Relaxed structures: Fm-3m SrCl2(110) on P3221 SiO2(01-11)

2 cells of SrCl2(110) on 2 of SiO2(01-11), with [1-10] along [2-1-10]; the film is strained by −1.0% and −1.8% in the plane and +1.4% along its normal. The learned potential PET-MAD placed the film on the substrate, for up to three pairs of terminations. DFT then relaxed up to 6 Å on each side of the interface, with the rest of the substrate held and the rest of the film rigid, and the same atoms of each slab alone.

The interface (32 Cl, 72 O, 36 Si and 16 Sr atoms), relaxed in r2SCAN+rVV10:
156
Lattice="4.874 0 0 0 13.6808 0 0 0 51.84" pbc="T T F"
O 3.545 5.478 6.689
O 1.108 12.318 6.689
O 1.809 3.472 7.487
O 4.245 10.313 7.487
Si 2.731 4.816 7.803
Si 0.294 11.656 7.803
O 4.761 1.616 7.953
O 2.324 8.456 7.953
Si 1.31 2.265 8.373
Si 3.747 9.106 8.373
O 2.303 0.99 8.501
O 4.74 7.83 8.501
O 1.646 5.864 8.592
O 4.083 12.705 8.592
Si 3.807 0.562 8.658
Si 1.37 7.403 8.658
O 3.58 4.306 9.161
O 1.143 11.146 9.161
O 1.1 2.708 9.934
O 3.537 9.549 9.934
O 4.152 0.84 10.604
O 1.715 7.68 10.604
Si 3.594 4.703 10.692
Si 1.157 11.543 10.692
O 4.586 5.973 10.976
O 2.149 12.813 10.976
Si 0.173 2.236 11.126
Si 2.61 9.077 11.126
O 2.179 5.136 11.327
O 4.616 11.976 11.327
Si 1.16 6.329 11.546
Si 3.597 13.17 11.546
O 4.017 3.386 11.555
O 1.58 10.226 11.555
O 1.107 1.922 12.381
O 3.544 8.762 12.381
O 1.107 6.646 13.122
O 3.544 13.487 13.122
Si 1.132 2.183 13.977
Si 3.569 9.024 13.977
O 4.112 5.115 14.125
O 1.675 11.955 14.125
O 2.092 3.444 14.297
O 4.529 10.285 14.297
Si 0.173 6.402 14.412
Si 2.61 13.242 14.412
O 4.529 2.519 14.527
O 2.092 9.36 14.527
O 1.675 0.849 14.7
O 4.112 7.689 14.7
Si 3.569 3.78 14.848
Si 1.132 10.621 14.848
O 1.107 6.158 15.703
O 3.544 12.998 15.703
O 3.544 4.042 16.443
O 1.107 10.882 16.443
Si 1.132 6.419 17.298
Si 3.569 13.259 17.298
O 1.675 2.51 17.447
O 4.112 9.351 17.447
O 4.529 0.84 17.619
O 2.092 7.68 17.619
Si 2.61 3.797 17.734
Si 0.173 10.638 17.734
O 4.529 6.755 17.849
O 2.092 13.595 17.849
O 1.675 5.085 18.021
O 4.112 11.925 18.021
Si 1.132 1.176 18.169
Si 3.569 8.016 18.169
O 3.544 3.553 19.024
O 1.107 10.393 19.024
O 1.107 1.437 19.765
O 3.544 8.277 19.765
Si 3.578 3.816 20.622
Si 1.109 10.659 20.615
O 4.071 13.589 20.655
O 1.699 6.749 20.771
O 4.55 5.072 20.927
O 2.058 11.926 20.918
Si 0.142 1.167 21.022
Si 2.611 8.05 21.067
O 4.492 10.987 21.13
O 2.112 4.163 21.2
O 4.115 2.474 21.346
O 1.655 9.325 21.342
Si 3.546 12.27 21.427
Si 1.141 5.423 21.501
O 1.056 0.842 22.307
O 3.494 7.838 22.412
O 3.566 12.593 22.998
O 1.074 5.738 23.082
Si 1.166 1.133 23.887
Si 3.633 8.033 24.008
O 1.752 10.988 23.985
O 2.137 2.421 24.09
O 4.119 4.146 24.086
O 4.679 9.228 24.306
Si 0.265 5.39 24.447
Si 2.75 12.258 24.359
O 4.587 1.527 24.483
Si 3.584 2.765 24.676
O 4.077 6.65 24.726
O 2.243 8.456 24.744
O 1.758 13.54 24.658
Si 1.235 9.728 24.813
O 3.648 11.968 25.603
O 1.147 5.127 25.706
Cl 3.37 2.948 26.743
Cl 1.137 10.299 26.83
Sr 2.795 5.928 27.118
Sr 3.097 12.783 27.639
Cl 0.662 0.563 27.807
Cl 0.384 7.257 27.885
Cl 2.95 4.088 29.837
Cl 2.997 10.872 29.889
Sr 0.556 2.264 30.149
Cl 2.924 7.447 30.25
Sr 0.507 8.991 30.154
Cl 3.009 0.649 30.277
Cl 0.532 0.509 32.582
Cl 0.533 3.905 32.582
Sr 2.969 5.627 32.582
Cl 0.532 7.349 32.582
Cl 0.533 10.746 32.582
Sr 2.969 12.468 32.582
Cl 2.97 0.485 35.078
Sr 0.532 2.207 35.078
Cl 2.969 3.929 35.078
Cl 2.97 7.325 35.078
Sr 0.532 9.047 35.078
Cl 2.969 10.769 35.078
Cl 0.532 0.509 37.573
Cl 0.533 3.905 37.574
Sr 2.969 5.627 37.574
Cl 0.532 7.349 37.573
Cl 0.533 10.746 37.574
Sr 2.969 12.468 37.574
Cl 2.97 0.485 40.069
Sr 0.532 2.207 40.069
Cl 2.969 3.929 40.069
Cl 2.97 7.325 40.069
Sr 0.532 9.047 40.069
Cl 2.969 10.769 40.069
Cl 0.531 0.488 42.525
Cl 0.531 3.929 42.523
Cl 0.531 7.328 42.525
Cl 0.531 10.77 42.523
Sr 2.968 5.63 42.674
Sr 2.968 12.47 42.674
Sr 0.529 2.208 44.822
Sr 0.529 9.048 44.822
Cl 2.968 0.526 45.133
Cl 2.968 3.89 45.129
Cl 2.968 7.367 45.133
Cl 2.968 10.73 45.129

The strained slab of Fm-3m SrCl2(110) alone (32 Cl and 16 Sr atoms), relaxed in r2SCAN+rVV10:
48
Lattice="4.874 0 0 0 13.6808 0 0 0 30.72" pbc="T T F"
Cl 0.533 0.467 6.557
Cl 0.533 3.942 6.553
Cl 0.533 7.307 6.557
Cl 0.533 10.783 6.553
Sr 2.968 5.625 6.862
Sr 2.968 12.465 6.862
Sr 0.533 2.206 9.016
Sr 0.533 9.046 9.016
Cl 2.971 0.504 9.165
Cl 2.971 3.906 9.163
Cl 2.971 7.345 9.165
Cl 2.971 10.746 9.163
Cl 0.535 0.505 11.615
Cl 0.535 3.902 11.616
Sr 2.972 5.624 11.616
Cl 0.535 7.346 11.615
Cl 0.535 10.742 11.616
Sr 2.972 12.464 11.616
Cl 2.972 0.481 14.111
Sr 0.535 2.204 14.111
Cl 2.972 3.925 14.111
Cl 2.972 7.322 14.111
Sr 0.535 9.044 14.111
Cl 2.972 10.766 14.111
Cl 0.535 0.505 16.607
Cl 0.535 3.902 16.607
Sr 2.972 5.624 16.607
Cl 0.535 7.346 16.607
Cl 0.535 10.742 16.607
Sr 2.972 12.464 16.607
Cl 2.972 0.481 19.103
Sr 0.535 2.204 19.103
Cl 2.972 3.925 19.103
Cl 2.972 7.322 19.103
Sr 0.535 9.044 19.103
Cl 2.972 10.766 19.103
Cl 0.534 0.485 21.559
Cl 0.534 3.926 21.557
Cl 0.534 7.325 21.559
Cl 0.534 10.766 21.557
Sr 2.971 5.626 21.707
Sr 2.971 12.466 21.707
Sr 0.531 2.205 23.855
Sr 0.531 9.045 23.855
Cl 2.971 0.523 24.167
Cl 2.97 3.886 24.163
Cl 2.971 7.363 24.167
Cl 2.97 10.727 24.163
